Relaxed surfaces of AlRhNb6 (Pm-3)

Miller indices refer to the conventional cell with roughly a = 5.2 Å. A slab's termination, or an adsorbate's site, needn't be the most stable one. Unless it was free, the lattice is the bulk crystal's, which may come from another functional.

A (100) slab (3 Al, 18 Nb and 3 Rh atoms), relaxed in r2SCAN with the first 8 atoms held:
24
Lattice="5.1613 0 0 0 5.1613 0 0 0 28.9887" pbc="T T F"
Nb 1.306 0 12.551
Nb 3.856 0 12.551
Rh 2.581 2.581 12.551
Nb 0 2.581 13.826
Al 0 0 15.132
Nb 2.581 1.306 15.132
Nb 2.581 3.856 15.132
Nb 0 2.581 16.437
Nb 1.308 0 7.548
Nb 3.854 0 7.548
Rh 2.581 2.581 7.563
Nb 0 2.581 8.54
Al 0 0 9.993
Nb 2.581 1.287 10.004
Nb 2.581 3.874 10.004
Nb 0 2.581 11.273
Nb 1.313 0 17.72
Nb 3.848 0 17.72
Rh 2.581 2.581 17.697
Nb 0 2.581 19.038
Nb 2.581 1.328 20.212
Nb 2.581 3.834 20.212
Al 0 0 20.351
Nb 0 2.581 21.485

A (100) slab (3 Al, 18 Nb and 3 Rh atoms), relaxed in r2SCAN with the first 8 atoms held:
24
Lattice="5.1613 0 0 0 5.1613 0 0 0 28.9583" pbc="T T F"
Nb 0 2.581 12.551
Nb 1.306 0 13.826
Nb 3.856 0 13.826
Rh 2.581 2.581 13.826
Nb 0 2.581 15.101
Al 0 0 16.407
Nb 2.581 1.306 16.407
Nb 2.581 3.856 16.407
Nb 0 2.581 7.498
Rh 2.581 2.581 8.581
Nb 1.264 0 8.738
Nb 3.897 0 8.738
Nb 0 2.581 9.928
Nb 2.581 1.294 11.229
Nb 2.581 3.867 11.229
Al 0 0 11.253
Nb 0 2.581 17.74
Rh 2.581 2.581 18.935
Nb 1.304 0 18.975
Nb 3.857 0 18.975
Nb 0 2.581 20.418
Nb 2.581 1.313 21.373
Nb 2.581 3.849 21.373
Al 0 0 21.56

A (111) slab (8 Al, 48 Nb and 8 Rh atoms), relaxed in r2SCAN:
64
Lattice="7.2991 0 0 0 12.6425 0 0 0 26.6995" pbc="T T F"
Al 0 12.628 7.56
Nb 2.91 0.321 8.319
Nb 5.513 2.295 8.293
Nb 2.476 3.518 8.343
Nb 6.695 6.834 8.306
Nb 1.736 8.759 8.336
Nb 6.201 9.88 8.3
Rh 7.253 4.242 8.951
Rh 3.677 10.511 8.988
Nb 0.979 1.556 9.618
Nb 4.482 4.664 9.619
Nb 1.794 6.44 9.635
Nb 5.465 0.07 9.653
Nb 4.674 7.861 9.66
Nb 0.84 11.021 9.67
Al 3.65 2.092 10.397
Al 7.295 8.442 10.445
Nb 6.372 2.622 11.087
Nb 1.868 4.216 11.063
Nb 6.374 5.83 11.058
Nb 2.708 8.92 11.069
Nb 5.493 10.522 11.098
Nb 2.725 12.14 11.109
Rh 3.656 6.318 11.826
Rh 7.292 0.006 11.859
Nb 4.577 0.544 12.621
Nb 1.825 2.073 12.613
Nb 4.545 3.687 12.595
Nb 0.935 6.866 12.62
Nb 5.484 8.412 12.631
Nb 0.879 10.02 12.648
Al 0 4.221 13.338
Al 3.649 10.528 13.361
Nb 1.825 0.034 14.087
Nb 6.372 1.563 14.079
Nb 2.77 4.73 14.052
Nb 5.465 6.337 14.068
Nb 2.714 7.884 14.079
Nb 6.403 11.062 14.104
Rh 3.657 2.101 14.84
Rh 7.293 8.432 14.874
Nb 0.924 2.61 15.591
Nb 5.456 4.228 15.602
Nb 0.942 5.83 15.63
Nb 4.575 8.92 15.642
Nb 1.782 10.534 15.636
Nb 4.577 12.128 15.612
Al 7.298 0.015 16.302
Al 3.654 6.308 16.254
Nb 5.483 2.038 17.047
Nb 2.809 3.729 17.029
Nb 6.275 6.889 17.04
Nb 2.671 0.551 17.082
Nb 1.855 8.309 17.064
Nb 6.467 10.086 17.08
Rh 7.271 4.239 17.711
Rh 3.696 10.508 17.749
Nb 0.74 1.786 18.381
Nb 4.748 4.87 18.399
Nb 1.913 5.991 18.364
Nb 4.254 7.915 18.394
Nb 1.174 11.232 18.357
Nb 5.436 12.455 18.406
Al 3.65 2.121 19.139

A (201) slab (10 Al, 60 Nb and 10 Rh atoms), relaxed in r2SCAN:
80
Lattice="5.1613 0 0 0 23.0819 0 0 0 26.321" pbc="T T F"
Rh 2.581 1.247 7.712
Nb 2.581 7.956 8.202
Nb 2.581 19.494 8.182
Nb 0 0.752 8.548
Al 0 9.237 8.484
Al 0 20.777 8.483
Nb 0 6.405 8.597
Nb 0 12.356 8.591
Nb 0 17.954 8.568
Nb 1.255 15.045 8.744
Nb 3.906 15.045 8.744
Nb 1.263 3.498 8.768
Nb 3.899 3.498 8.768
Nb 2.581 10.309 9.173
Nb 2.581 21.881 9.152
Rh 2.581 17.294 9.613
Rh 2.581 5.753 9.651
Nb 2.581 12.736 10.176
Nb 2.581 1.123 10.322
Nb 0 5.188 10.846
Nb 1.287 8.079 10.827
Nb 3.875 8.079 10.827
Nb 0 11.018 10.771
Nb 0 16.744 10.838
Nb 1.289 19.617 10.818
Nb 3.873 19.617 10.818
Nb 0 22.545 10.794
Al 0 13.874 10.92
Al 0 2.306 10.951
Nb 2.581 3.475 11.52
Nb 2.581 15.042 11.511
Rh 2.581 10.414 11.945
Rh 2.581 21.919 11.964
Nb 2.581 17.339 12.541
Nb 2.581 5.794 12.555
Nb 0 9.781 13.029
Nb 0 21.329 13.049
Nb 1.313 12.697 13.13
Nb 3.849 12.697 13.13
Nb 1.313 1.152 13.191
Nb 3.849 1.152 13.191
Al 0 6.925 13.16
Al 0 18.466 13.16
Nb 0 4.068 13.292
Nb 0 15.602 13.272
Nb 2.581 8.055 13.766
Nb 2.581 19.592 13.78
Rh 2.581 3.435 14.376
Rh 2.581 15.012 14.357
Nb 2.581 10.374 14.801
Nb 2.581 21.889 14.809
Al 0 11.543 15.37
Al 0 23.057 15.401
Nb 1.287 5.77 15.494
Nb 3.875 5.77 15.494
Nb 0 8.661 15.475
Nb 0 14.386 15.527
Nb 1.289 17.314 15.503
Nb 3.873 17.314 15.503
Nb 0 20.187 15.483
Nb 0 2.831 15.55
Nb 2.581 12.726 15.999
Nb 2.581 1.113 16.145
Rh 2.581 8.096 16.67
Rh 2.581 19.637 16.708
Nb 2.581 3.54 17.148
Nb 2.581 15.05 17.169
Nb 1.263 10.351 17.553
Nb 3.899 10.351 17.553
Nb 1.255 21.886 17.577
Nb 3.906 21.886 17.577
Nb 0 1.493 17.73
Nb 0 7.444 17.723
Al 0 4.612 17.837
Nb 0 13.097 17.773
Al 0 16.154 17.838
Nb 0 18.977 17.753
Nb 2.581 5.893 18.119
Nb 2.581 17.437 18.139
Rh 2.581 12.602 18.609

A (211) slab (5 Al, 30 Nb and 5 Rh atoms), relaxed in r2SCAN:
40
Lattice="7.2991 0 0 0 8.9396 0 0 0 24.2743" pbc="T T F"
Nb 4.794 8.322 7.639
Nb 2.639 3.867 7.76
Al 7.267 2.871 7.934
Nb 1.887 0.536 7.969
Nb 5.494 5.102 7.978
Rh 0.01 7.405 8.096
Nb 4.454 2.266 8.51
Nb 2.859 6.79 8.515
Nb 0.893 5.251 9.415
Nb 6.348 0.733 9.56
Nb 1.809 2.174 9.979
Nb 5.396 6.689 10
Al 3.655 0.007 10.083
Rh 3.649 4.477 10.083
Nb 6.37 3.721 10.536
Nb 0.941 8.232 10.563
Nb 4.555 2.257 11.555
Nb 2.744 6.692 11.597
Rh 0 1.49 12.137
Nb 1.789 3.721 12.083
Al 0 5.96 12.137
Nb 5.51 8.199 12.191
Nb 2.744 0.723 12.719
Nb 4.555 5.227 12.677
Nb 6.358 3.688 13.711
Nb 0.929 8.198 13.738
Al 3.644 2.973 14.192
Rh 3.65 7.442 14.191
Nb 5.49 0.806 14.295
Nb 1.904 5.23 14.275
Nb 0.951 2.247 14.714
Nb 6.406 6.668 14.859
Nb 2.845 0.714 15.764
Nb 4.44 5.13 15.759
Rh 7.289 4.514 16.179
Al 0.033 0.109 16.34
Nb 5.412 2.444 16.306
Nb 1.805 6.817 16.296
Nb 4.661 8.053 16.514
Nb 2.505 3.598 16.636

A (110) slab (6 Al, 36 Nb and 6 Rh atoms), relaxed in r2SCAN:
48
Lattice="5.1613 0 0 0 14.5983 0 0 0 25.7287" pbc="T T F"
Nb 1.296 12.783 7.711
Nb 3.865 12.783 7.711
Nb 0 0.898 8.325
Nb 2.581 2.476 8.433
Nb 0 8.345 8.45
Nb 2.581 9.94 8.46
Al 0 3.614 9.104
Rh 2.581 0.008 9.188
Rh 2.581 7.421 9.333
Al 0 10.914 9.33
Nb 0 6.481 10.047
Nb 2.581 4.523 10.062
Nb 2.581 11.798 10.211
Nb 0 13.675 10.156
Nb 1.288 1.833 11.011
Nb 3.874 1.833 11.011
Nb 1.293 9.15 11.126
Nb 3.868 9.15 11.126
Nb 0 4.594 11.825
Nb 2.581 6.356 11.895
Nb 2.581 13.697 11.941
Nb 0 11.827 12.06
Rh 2.581 3.652 12.768
Al 0 0 12.864
Al 0 7.299 12.864
Rh 2.581 10.946 12.96
Nb 0 2.772 13.668
Nb 2.581 0.901 13.788
Nb 2.581 8.242 13.833
Nb 0 10.004 13.904
Nb 1.293 5.449 14.603
Nb 3.868 5.449 14.603
Nb 1.288 12.765 14.718
Nb 3.874 12.765 14.718
Nb 2.581 2.8 15.518
Nb 0 0.924 15.572
Nb 0 8.117 15.682
Nb 2.581 10.075 15.667
Al 0 3.684 16.399
Rh 2.581 7.178 16.395
Rh 2.581 14.59 16.541
Al 0 10.984 16.625
Nb 2.581 4.659 17.269
Nb 0 6.254 17.279
Nb 2.581 12.122 17.296
Nb 0 13.7 17.404
Nb 1.296 1.815 18.017
Nb 3.865 1.815 18.017

A (210) slab (10 Al, 60 Nb and 10 Rh atoms), relaxed in r2SCAN:
80
Lattice="5.1613 0 0 0 23.0819 0 0 0 26.321" pbc="T T F"
Al 0 23.022 7.537
Nb 0 4.646 8.117
Nb 0 16.186 8.112
Nb 2.581 0.595 8.504
Nb 2.581 6.207 8.603
Nb 2.581 12.13 8.554
Rh 2.581 14.889 8.615
Nb 2.581 17.693 8.634
Rh 2.581 3.444 8.684
Nb 1.324 20.835 8.719
Nb 3.837 20.835 8.719
Nb 1.38 9.299 8.752
Nb 3.782 9.299 8.752
Nb 0 2.358 9.096
Nb 0 13.949 9.153
Al 0 6.93 9.672
Al 0 18.45 9.685
Nb 0 11.582 10.149
Nb 0 0.044 10.311
Nb 2.581 1.682 10.83
Nb 1.294 4.655 10.85
Nb 3.867 4.655 10.85
Nb 2.581 7.456 10.827
Nb 2.581 13.193 10.841
Nb 2.581 19 10.836
Rh 2.581 10.412 10.923
Nb 1.296 16.168 10.864
Nb 3.865 16.168 10.864
Rh 2.581 21.951 10.903
Nb 0 9.264 11.411
Nb 0 20.781 11.426
Al 0 2.338 12.001
Al 0 13.845 11.986
Nb 0 6.911 12.582
Nb 0 18.45 12.601
Nb 1.297 0.007 13.162
Nb 3.864 0.007 13.162
Nb 2.581 2.898 13.161
Rh 2.581 5.77 13.16
Nb 2.581 8.643 13.16
Nb 1.297 11.534 13.159
Nb 3.864 11.534 13.159
Nb 2.581 14.441 13.168
Rh 2.581 17.311 13.16
Nb 2.581 20.182 13.153
Nb 0 4.63 13.739
Nb 0 16.173 13.72
Al 0 9.203 14.32
Al 0 20.778 14.335
Nb 0 2.277 14.91
Nb 0 13.842 14.895
Rh 2.581 1.129 15.398
Rh 2.581 12.672 15.418
Nb 2.581 4.085 15.494
Nb 1.294 6.886 15.471
Nb 3.867 6.886 15.471
Nb 2.581 9.859 15.491
Nb 2.581 15.623 15.485
Nb 1.296 18.455 15.457
Nb 3.865 18.455 15.457
Nb 2.581 21.43 15.48
Nb 0 11.497 16.01
Nb 0 23.041 16.172
Al 0 4.611 16.649
Al 0 16.173 16.636
Nb 0 9.183 17.225
Nb 0 20.674 17.167
Nb 1.38 2.242 17.569
Nb 3.782 2.242 17.569
Rh 2.581 8.097 17.637
Nb 1.324 13.788 17.602
Nb 3.837 13.788 17.602
Nb 2.581 5.334 17.718
Nb 2.581 16.93 17.687
Rh 2.581 19.734 17.705
Nb 2.581 10.946 17.817
Nb 2.581 22.493 17.767
Nb 0 6.895 18.204
Nb 0 18.437 18.209
Al 0 11.601 18.784

A (221) slab (12 Al, 72 Nb and 12 Rh atoms), relaxed in r2SCAN:
96
Lattice="11.541 0 0 -4.6164 13.8492 0 0 0 25.1228" pbc="T T F"
Nb 7.869 5.915 7.631
Nb 5.648 12.844 7.64
Rh 1.17 0.195 7.672
Nb 7.816 0.605 8.159
Nb 5.554 7.508 8.154
Al 2.401 4.622 8.313
Al 0.089 11.579 8.298
Nb 5.448 4.492 8.409
Nb 3.138 11.4 8.407
Nb -2.698 11.496 8.424
Nb -0.395 4.341 8.564
Nb 10.273 1.43 8.809
Nb 8.003 8.418 8.849
Nb 3.53 0.327 9.073
Rh 5.76 1.915 9.242
Nb 8.074 3.806 9.153
Nb 1.363 7.302 9.151
Rh 3.521 8.873 9.231
Nb 5.789 10.719 9.176
Nb 1.16 2.241 9.456
Nb -1.174 9.248 9.498
Nb -1.794 6.189 9.82
Nb 4.086 6.099 10.013
Nb -4.079 13.004 10.002
Nb 1.784 13.012 10.021
Al 6.906 6.167 10.128
Al 4.596 13.065 10.135
Nb 3.467 3.07 10.431
Nb 1.144 10 10.423
Nb 1.169 5.27 10.74
Nb 8.118 1.699 10.798
Rh 10.374 3.488 10.838
Nb 5.8 8.651 10.831
Rh -3.457 10.375 10.825
Nb -1.151 12.184 10.781
Nb 5.778 3.864 11.276
Nb 3.47 10.767 11.3
Al 0 7.702 11.647
Nb 5.201 0.744 11.697
Al 2.31 0.772 11.682
Nb 10.972 0.806 11.699
Nb 2.886 7.663 11.715
Nb 8.658 7.706 11.717
Nb 8.096 4.624 12.144
Nb 5.772 11.543 12.219
Nb 1.159 3.284 12.434
Nb -1.161 10.207 12.459
Rh 3.462 4.999 12.563
Rh 1.154 11.928 12.56
Nb 5.777 6.72 12.664
Nb 3.457 13.643 12.689
Nb -1.156 5.383 12.904
Nb -3.48 12.303 12.979
Nb 4.032 2.333 13.426
Al 6.922 2.306 13.44
Nb 9.801 2.271 13.423
Nb 7.499 9.221 13.405
Nb 1.73 9.264 13.407
Al 4.616 9.225 13.476
Nb 1.146 6.16 13.823
Nb -1.162 13.062 13.847
Nb 1.115 1.379 14.325
Nb 5.767 4.742 14.342
Rh 8.073 6.551 14.298
Nb -1.183 8.276 14.291
Rh 5.783 13.439 14.285
Nb 3.447 11.657 14.383
Nb 5.766 0.007 14.692
Nb 3.472 6.927 14.7
Al 0.02 3.861 14.988
Al -2.289 10.76 14.995
Nb 2.833 3.915 15.102
Nb 8.695 3.923 15.121
Nb 0.53 10.828 15.11
Nb 6.41 10.738 15.303
Nb 5.791 7.679 15.624
Nb 8.072 0.837 15.667
Rh 3.473 1.163 15.881
Nb -1.173 6.208 15.947
Rh 1.095 8.053 15.892
Nb 5.703 2.75 16.049
Nb 3.254 9.625 15.972
Nb -3.458 13.121 15.97
Nb 10.501 1.648 16.314
Nb 8.155 8.509 16.274
Nb 5.012 12.585 16.559
Nb 7.314 5.431 16.698
Nb 1.478 5.527 16.716
Nb -0.832 12.435 16.714
Al 4.527 5.348 16.825
Al 2.216 12.305 16.81
Nb 1.417 2.472 16.964
Nb -0.938 9.419 16.969
Rh 8.063 2.882 17.45
Nb -1.032 4.083 17.483
Nb -3.252 11.012 17.492

A (321) slab (8 Al, 48 Nb and 8 Rh atoms), relaxed in r2SCAN:
64
Lattice="8.9396 0 0 2.9799 11.1496 0 0 0 25.15" pbc="T T F"
Nb 3.309 8.819 7.655
Nb 5.492 5.919 7.838
Al 5.883 10.378 7.823
Nb 8.354 1.673 7.913
Nb 9.637 7.336 7.949
Rh 10.239 10.392 7.948
Nb 5.126 0.993 8.129
Nb 3.784 3.806 8.213
Nb 9.639 4.487 8.757
Nb 2.355 1.874 8.858
Nb 6.782 3.47 9.087
Al 2.979 6.346 9.114
Nb 8.206 9.141 9.117
Rh 7.523 6.373 9.155
Nb 5.146 8.195 9.425
Nb 3.729 11 9.542
Nb 6.685 0.687 10.167
Nb 11.183 8.916 10.199
Rh 4.497 2.403 10.524
Al 8.967 2.399 10.516
Nb 5.201 5.144 10.461
Nb 6.742 10.737 10.509
Nb 2.23 4.191 10.85
Nb 9.699 6.919 10.862
Nb 8.189 4.947 11.493
Nb 6.703 7.764 11.497
Nb 2.254 1.184 11.857
Nb 3.708 6.794 11.9
Rh 4.492 9.548 11.883
Al 8.934 9.545 11.901
Nb 6.719 2.959 12.233
Nb 8.212 0.186 12.256
Nb 5.2 1.023 12.917
Nb 3.707 3.796 12.894
Al 5.965 5.587 13.249
Nb 2.252 8.338 13.25
Nb 9.666 2.798 13.293
Rh 10.407 5.584 13.267
Nb 8.196 7.368 13.653
Nb 6.71 10.184 13.657
Nb 5.201 8.213 14.288
Nb 3.729 10.941 14.3
Al 2.952 1.583 14.634
Rh 7.423 1.579 14.626
Nb 8.157 4.395 14.641
Nb 9.698 9.988 14.689
Nb 5.234 3.295 14.983
Nb 3.716 6.216 14.951
Nb 2.231 4.132 15.608
Nb 9.753 6.937 15.725
Nb 6.694 5.991 16.033
Al 2.981 8.786 16.036
Rh 7.376 8.759 15.995
Nb 5.138 0.512 16.063
Nb 0.625 2.108 16.292
Nb 5.26 10.645 16.393
Nb 8.136 0.176 16.937
Nb 6.794 2.989 17.021
Nb 3.566 2.309 17.237
Rh 4.66 4.739 17.202
Nb 5.262 7.796 17.201
Al 9.016 4.753 17.327
Nb 9.407 9.212 17.312
Nb 2.651 6.313 17.495

A (312) slab (8 Al, 48 Nb and 8 Rh atoms), relaxed in r2SCAN with the first 24 atoms held:
64
Lattice="8.9396 0 0 -2.9799 11.1496 0 0 0 25.4908" pbc="T T F"
Nb 3.716 2.202 11.196
Nb -0.736 10.555 11.204
Nb 8.203 0.408 11.528
Nb 6.696 5.964 11.544
Rh 1.49 8.76 11.536
Al 5.96 8.76 11.536
Nb 2.244 4.169 11.877
Nb 3.716 6.966 11.869
Nb -0.736 3.387 12.583
Nb 0.736 6.184 12.575
Rh 1.49 1.593 12.916
Al 5.96 1.593 12.916
Nb 5.224 4.39 12.908
Nb 3.716 9.946 12.924
Nb 0.736 10.948 13.248
Nb -0.736 8.151 13.257
Nb 5.224 7.369 13.963
Nb -2.244 10.166 13.954
Nb 3.716 2.778 14.303
Rh -1.49 5.575 14.295
Al 2.98 5.575 14.295
Nb 2.244 8.372 14.287
Nb 8.203 0.984 14.636
Nb 0.736 3.781 14.628
Al 2.895 7.978 7.487
Nb 3.82 5.33 7.688
Rh -1.454 7.948 7.714
Nb 2.467 10.895 7.717
Nb 0.595 6.114 7.817
Nb -0.668 3.196 8.01
Nb 5.071 2.595 8.468
Nb 6.774 5.265 8.583
Al 2.966 0.786 8.753
Nb 2.276 3.726 8.793
Nb 0.786 9.212 8.815
Rh 7.437 0.819 8.886
Nb 5.231 7.302 9.106
Nb -2.387 10.159 9.104
Nb 2.168 6.585 9.822
Nb 3.739 9.344 9.853
Nb 0.771 2.021 10.147
Al 0.017 4.782 10.206
Rh 4.455 4.78 10.216
Nb -0.692 7.582 10.17
Nb 5.19 0.195 10.519
Nb 6.694 3.034 10.46
Nb 5.215 0.136 15.362
Nb 6.688 2.953 15.387
Nb 2.23 1.145 15.582
Al -0.013 9.566 15.555
Nb 0.763 6.812 15.806
Rh 4.501 9.559 15.765
Nb 5.132 5.003 15.93
Nb 6.832 7.771 16.041
Nb 3.735 7.019 16.562
Nb 2.365 4.198 16.653
Nb -0.872 4.93 16.73
Rh 4.505 2.368 16.907
Nb -2.308 10.536 16.922
Al 0.129 2.296 17.047
Nb 2.167 9.144 17.235
Nb 6.726 0.793 17.288
Nb 3.468 0.007 17.725
Nb -0.402 8.401 17.921
